Relaxed structures: Pa-3 PtP2(100) on Amm2 BaTiO3(100)

1 cell of PtP2(100) on 2 of BaTiO3(100), with [001] along [010]; the film is strained by −0.5% and −0.8% in the plane and +0.4% along its normal. The learned potential PET-MAD placed the film on the substrate, for up to three pairs of terminations. DFT then relaxed up to 6 Å on each side of the interface, with the rest of the substrate held and the rest of the film rigid, and the same atoms of each slab alone.

The interface (10 Ba, 30 O, 32 P, 16 Pt and 10 Ti atoms), relaxed in r2SCAN+rVV10:
98
Lattice="-4.0028 4.0134 0 -4.024 -4.0134 0 0 0 56" pbc="T T F"
O -5.97 -1.949 7.397
O -1.956 -1.949 7.397
Ba -8.022 -0.003 7.444
Ba -4.009 -0.003 7.444
O -3.953 -1.967 9.304
O -5.979 0.068 9.304
O -1.966 0.068 9.304
Ti -6.043 1.973 9.289
O -3.942 2.046 9.304
Ti -2.029 1.973 9.289
O -5.971 -1.951 11.332
O -1.958 -1.951 11.332
Ba -8.021 0.003 11.341
Ba -4.007 0.003 11.341
O -3.937 -1.958 13.302
Ti -2.053 -2.048 13.302
O -5.971 0.081 13.302
O -1.958 0.081 13.302
Ti -2.043 1.965 13.302
O -3.927 2.055 13.302
Ba -4.019 -4.008 15.288
O -5.97 -1.952 15.288
O -1.957 -1.952 15.288
Ba -4.008 0.005 15.288
O -3.937 -1.958 17.274
Ti -2.053 -2.048 17.274
O -5.971 0.081 17.274
O -1.958 0.081 17.274
Ti -2.043 1.965 17.274
O -3.927 2.055 17.274
Ba -4.019 -4.008 19.259
O -5.97 -1.952 19.259
O -1.957 -1.952 19.259
Ba -4.008 0.005 19.259
O -5.979 0.088 21.22
Ti -2.061 1.978 21.232
O -3.918 2.062 21.213
Ti -2.066 -2.052 21.251
O -3.928 -1.941 21.274
O -1.955 0.1 21.294
O -6.021 -1.856 23.239
Ba -8.021 -0.002 23.23
Ba -4.058 0.06 23.22
O -5.87 1.983 23.239
O -3.931 -1.968 24.924
O -2.046 0.048 25.037
Ti -2.212 -1.799 25.223
Ti -2.063 1.89 25.178
O -3.806 2.2 25.395
O -5.797 0.192 25.735
P -5.039 -2.629 27.444
P -6.007 0.347 27.35
Pt -2.992 -1.672 27.957
Pt -3.028 2.367 28.05
P -1.05 -0.537 28.483
P -4.119 0.314 28.495
P -3.041 -2.634 30.183
P -6.151 -1.747 30.194
Pt -5.038 0.251 30.784
Pt -1.024 0.254 30.799
P -3.03 -0.877 31.431
P -3.922 2.263 31.423
P -5.034 -2.887 33.023
P -5.907 0.246 33.024
Pt -3.026 -1.76 33.658
Pt -3.017 2.252 33.658
P -1.019 -0.632 34.292
P -4.149 0.245 34.292
P -3.03 -2.642 35.889
P -6.161 -1.762 35.89
Pt -5.028 0.245 36.525
Pt -1.015 0.246 36.525
P -3.022 -0.884 37.158
P -3.896 2.254 37.159
P -5.034 -2.887 38.757
P -5.907 0.246 38.758
Pt -3.026 -1.76 39.392
Pt -3.017 2.252 39.393
P -1.019 -0.632 40.026
P -4.149 0.245 40.026
P -3.03 -2.642 41.623
P -6.161 -1.762 41.624
Pt -5.028 0.245 42.259
Pt -1.015 0.246 42.259
P -3.022 -0.884 42.892
P -3.896 2.254 42.894
P -5.031 -2.876 44.493
P -5.918 0.241 44.493
Pt -3.023 -1.77 45.107
Pt -3.009 2.249 45.108
P -1.012 -0.646 45.727
P -4.134 0.239 45.727
P -3.033 -2.638 47.435
P -6.161 -1.756 47.438
Pt -1.037 0.213 47.875
Pt -4.995 0.269 47.876
P -3.041 -0.779 48.573
P -3.997 2.27 48.569

The strained slab of Pa-3 PtP2(100) alone (32 P and 16 Pt atoms), relaxed in r2SCAN+rVV10:
48
Lattice="-4.0028 4.0134 0 -4.024 -4.0134 0 0 0 34.56" pbc="T T F"
P -5.154 -2.651 6.637
P -6.08 0.428 6.637
Pt -3.125 -1.651 7.382
Pt -3.061 2.415 7.382
P -1.096 -0.471 7.821
P -4.247 0.389 7.821
P -3.05 -2.553 9.481
P -6.184 -1.676 9.482
Pt -5.053 0.343 10.108
Pt -1.048 0.335 10.108
P -3.051 -0.778 10.741
P -3.934 2.343 10.742
P -5.058 -2.799 12.344
P -5.931 0.334 12.345
Pt -3.05 -1.673 12.979
Pt -3.041 2.339 12.98
P -1.043 -0.544 13.613
P -4.173 0.332 13.613
P -3.054 -2.554 15.21
P -6.185 -1.674 15.211
Pt -5.052 0.332 15.847
Pt -1.039 0.333 15.846
P -3.046 -0.796 16.48
P -3.92 2.341 16.481
P -5.058 -2.799 18.078
P -5.931 0.334 18.079
Pt -3.05 -1.673 18.713
Pt -3.041 2.339 18.714
P -1.043 -0.544 19.347
P -4.173 0.332 19.348
P -3.054 -2.554 20.944
P -6.185 -1.674 20.946
Pt -5.052 0.332 21.581
Pt -1.039 0.333 21.58
P -3.046 -0.796 22.214
P -3.92 2.341 22.215
P -5.055 -2.788 23.814
P -5.942 0.329 23.814
Pt -3.047 -1.682 24.428
Pt -3.033 2.337 24.429
P -1.036 -0.559 25.048
P -4.158 0.327 25.048
P -3.057 -2.55 26.756
P -6.185 -1.668 26.759
Pt -1.061 0.3 27.197
Pt -5.019 0.357 27.197
P -3.065 -0.692 27.894
P -4.021 2.358 27.891

The interface (10 Ba, 30 O, 32 P, 16 Pt and 10 Ti atoms), relaxed in r2SCAN+rVV10:
98
Lattice="-4.0028 4.0134 0 -4.024 -4.0134 0 0 0 56" pbc="T T F"
O -3.867 -1.916 7.133
O -5.926 0.146 7.134
O -1.912 0.146 7.134
O -3.857 2.097 7.133
Ti -6.071 1.95 7.254
Ti -2.057 1.95 7.254
O -5.963 -1.945 9.133
Ba -8.018 0.006 9.051
Ba -4.005 0.006 9.051
O -5.952 2.068 9.133
Ti -2.073 -2.066 11.136
O -3.916 -1.949 11.119
O -5.96 0.1 11.12
O -1.947 0.1 11.12
Ti -2.062 1.947 11.136
O -3.906 2.064 11.119
Ba -4.019 -4.008 13.101
O -5.97 -1.952 13.101
O -1.957 -1.952 13.101
Ba -4.008 0.005 13.101
O -3.937 -1.958 15.086
Ti -2.053 -2.048 15.086
O -5.971 0.081 15.086
O -1.958 0.081 15.086
Ti -2.043 1.965 15.086
O -3.927 2.055 15.086
Ba -4.019 -4.008 17.072
O -5.97 -1.952 17.072
O -1.957 -1.952 17.072
Ba -4.008 0.005 17.072
O -3.937 -1.958 19.058
Ti -2.053 -2.048 19.058
O -5.971 0.081 19.058
O -1.958 0.081 19.058
Ti -2.043 1.965 19.058
O -3.927 2.055 19.058
Ba -4.021 -4.011 21.052
O -5.976 -1.957 21.062
Ba -4.004 0.014 21.067
O -5.968 2.052 21.054
Ti -2.003 2.004 22.88
O -1.97 0.126 23.114
O -3.877 2.046 23.122
O -4.024 -1.961 23.161
Ti -2.052 -2.033 23.158
O -5.979 -0.006 23.167
O -1.909 -1.897 24.909
Ba -4.023 3.985 25.074
Ba -4.014 0.03 25.227
O -1.917 1.803 26.048
P -5.876 -1.962 27.655
P -6.804 1.054 27.76
Pt -3.851 -0.987 28.362
Pt -3.803 3.066 28.394
P -1.827 0.137 28.81
P -4.925 1.043 28.844
P -3.733 -1.895 30.558
P -6.847 -0.984 30.557
Pt -1.725 1.017 31.148
Pt -5.725 1.012 31.181
P -3.732 -0.116 31.791
P -4.603 3.02 31.792
P -5.729 -2.128 33.392
P -6.602 1.004 33.393
Pt -3.72 -1.002 34.027
Pt -3.711 3.01 34.028
P -1.714 0.126 34.661
P -4.843 1.003 34.662
P -3.725 -1.884 36.258
P -6.856 -1.003 36.26
Pt -5.723 1.003 36.895
Pt -1.709 1.004 36.894
P -3.716 -0.125 37.528
P -4.59 3.012 37.529
P -5.729 -2.128 39.127
P -6.602 1.004 39.128
Pt -3.72 -1.002 39.761
Pt -3.711 3.01 39.762
P -1.714 0.126 40.395
P -4.843 1.003 40.396
P -3.725 -1.884 41.992
P -6.856 -1.003 41.994
Pt -5.723 1.003 42.629
Pt -1.709 1.004 42.628
P -3.716 -0.125 43.262
P -4.59 3.012 43.263
P -5.726 -2.117 44.862
P -6.612 1 44.862
Pt -3.717 -1.011 45.476
Pt -3.703 3.008 45.477
P -1.706 0.112 46.096
P -4.828 0.997 46.097
P -3.727 -1.879 47.804
P -6.856 -0.998 47.807
Pt -5.689 1.028 48.245
Pt -1.732 0.971 48.245
P -3.736 -0.021 48.942
P -4.691 3.029 48.939
